Relaxed structures: Al0.8125Ga0.1875N/GaN on Al0.5Ga0.5N(0001)

Each layer is strained to the substrate's lattice, and an alloy is one quasirandom cell.

A superlattice of the two layers (Al19Ga29N48), relaxed in r2SCAN:
96
Lattice="6.284 0 0 -3.142 5.4421 0 0 0 30.6184" pbc="T T T"
N 4.749 0.928 0.63
N 3.178 3.649 0.63
N 1.536 0.887 0.653
N -0.035 3.608 0.653
Al 0.002 1.815 1.251
Ga 3.143 1.814 1.253
Al -1.569 4.536 1.251
Ga 1.571 4.535 1.255
N 0 1.814 3.148
N -1.571 4.535 3.148
N 3.144 1.815 3.203
N 1.572 4.536 3.207
Al 1.567 0.905 3.747
Al 4.718 0.911 3.76
Al -0.005 3.625 3.751
Al 3.148 3.63 3.76
N 1.571 0.907 5.633
N 4.714 0.91 5.644
N -0.002 3.627 5.641
N 3.145 3.627 5.644
Al 0.002 1.812 6.222
Al 3.14 1.813 6.228
Al -1.571 4.538 6.222
Al 1.572 4.536 6.221
N 0.003 1.776 8.103
N 3.139 1.813 8.126
N -1.603 4.557 8.103
N 1.603 4.554 8.108
Al 1.569 0.906 8.715
Al 4.715 0.909 8.704
Ga -0.002 3.627 8.724
Al 3.145 3.629 8.704
N 1.537 0.887 10.612
N 4.749 0.929 10.591
N 3.179 3.649 10.591
N -0.033 3.609 10.672
Al 0.002 1.807 11.236
Ga 3.143 1.815 11.232
Al -1.576 4.54 11.236
Ga 1.579 4.54 11.241
N 0 1.81 13.133
N -1.575 4.537 13.133
N 3.143 1.815 13.185
N 1.575 4.537 13.191
Al 1.566 0.904 13.733
Al 4.719 0.911 13.744
Al -0.006 3.625 13.725
Al 3.148 3.631 13.744
N 1.569 0.906 15.62
N 4.715 0.909 15.628
N -0.003 3.626 15.616
N 3.145 3.629 15.628
Ga 0.001 1.815 16.287
Ga 3.141 1.813 16.284
Ga -1.57 4.535 16.287
Ga 1.569 4.534 16.281
N 0 1.814 18.239
N 3.141 1.813 18.238
N -1.571 4.535 18.239
N 1.57 4.534 18.236
Ga 1.571 0.907 18.889
Ga 4.712 0.906 18.886
Ga 0 3.628 18.889
Ga 3.141 3.628 18.886
N 1.57 0.907 20.843
N 4.712 0.906 20.841
N -0.001 3.628 20.843
N 3.141 3.628 20.841
Ga -0.001 1.813 21.492
Ga 3.142 1.814 21.492
Ga -1.572 4.534 21.492
Ga 1.571 4.535 21.492
N -0.001 1.813 23.446
N 3.142 1.814 23.445
N -1.572 4.534 23.446
N 1.571 4.535 23.446
Ga 1.571 0.907 24.093
Ga 4.712 0.906 24.096
Ga 0 3.628 24.093
Ga 3.141 3.627 24.096
N 1.571 0.907 26.046
N 0 3.628 26.046
N 4.712 0.906 26.051
N 3.141 3.627 26.051
Ga 0.001 1.814 26.694
Ga 3.14 1.813 26.701
Ga -1.57 4.536 26.694
Ga 1.569 4.534 26.7
N 0.002 1.815 28.646
N -1.569 4.536 28.646
N 3.139 1.812 28.657
N 1.568 4.533 28.656
Ga 1.567 0.905 29.308
Ga 4.716 0.909 29.296
Ga -0.004 3.626 29.307
Ga 3.145 3.63 29.296

A superlattice of the two layers (Al21Ga27N48), relaxed in r2SCAN:
96
Lattice="6.284 0 0 -3.142 5.4421 0 0 0 30.6184" pbc="T T T"
N -0.001 1.814 0.668
N 3.142 1.814 0.666
N -1.571 4.534 0.668
N 1.57 4.535 0.67
Al 1.572 0.908 1.24
Al 4.711 0.907 1.241
Al 0 3.628 1.244
Al 3.141 3.626 1.241
N 1.573 0.908 3.128
N 4.71 0.908 3.132
N 0 3.628 3.136
N 3.141 3.625 3.132
Al 0.001 1.811 3.713
Al 3.14 1.813 3.724
Al -1.573 4.537 3.713
Al 1.572 4.536 3.716
N 0.002 1.774 5.598
N 3.14 1.813 5.623
N -1.604 4.557 5.598
N 1.603 4.554 5.606
Al 1.568 0.905 6.212
Al 4.715 0.909 6.203
Ga -0.003 3.626 6.219
Al 3.145 3.629 6.203
N 1.536 0.887 8.113
N 4.749 0.928 8.093
N 3.179 3.649 8.093
N -0.034 3.608 8.172
Al 0.002 1.808 8.739
Ga 3.143 1.815 8.735
Al -1.576 4.54 8.739
Ga 1.578 4.539 8.744
N 0 1.81 10.639
N -1.574 4.537 10.639
N 3.143 1.815 10.691
N 1.574 4.537 10.697
Al 1.566 0.904 11.243
Al -0.006 3.625 11.237
Al 4.719 0.911 11.253
Al 3.148 3.631 11.253
N 1.569 0.906 13.135
N 4.716 0.909 13.141
N -0.003 3.626 13.131
N 3.145 3.629 13.141
Al 0.001 1.815 13.723
Al 3.142 1.814 13.719
Al -1.57 4.535 13.723
Al 1.57 4.535 13.716
N 0.001 1.815 15.612
N 3.141 1.814 15.609
N -1.57 4.536 15.612
N 1.57 4.535 15.607
Ga 1.571 0.907 16.276
Ga 4.713 0.907 16.273
Ga 0.001 3.628 16.276
Ga 3.142 3.628 16.273
N 1.571 0.907 18.233
N 4.713 0.907 18.231
N 0 3.628 18.233
N 3.142 3.628 18.231
Ga 0 1.814 18.884
Ga 3.142 1.814 18.884
Ga -1.571 4.535 18.884
Ga 1.571 4.535 18.884
N 0 1.814 20.843
N 3.142 1.814 20.843
N -1.571 4.535 20.843
N 1.571 4.535 20.843
Ga 1.571 0.907 21.494
Ga 4.713 0.907 21.495
Ga 0 3.628 21.494
Ga 3.142 3.628 21.495
N 1.571 0.907 23.452
N 4.713 0.907 23.453
N 0 3.628 23.452
N 3.142 3.628 23.453
Ga 0 1.814 24.104
Ga 3.142 1.814 24.104
Ga -1.571 4.535 24.104
Ga 1.571 4.535 24.104
N 0 1.814 26.062
N 3.142 1.814 26.062
N -1.571 4.535 26.062
N 1.571 4.535 26.062
Ga 1.57 0.907 26.713
Ga 4.713 0.907 26.712
Ga 0 3.628 26.713
Ga 3.142 3.628 26.712
N 1.57 0.907 28.67
N 4.713 0.906 28.67
N 0 3.628 28.67
N 3.141 3.628 28.67
Ga -0.001 1.814 29.324
Ga 3.142 1.814 29.322
Ga -1.571 4.535 29.324
Ga 1.57 4.535 29.323
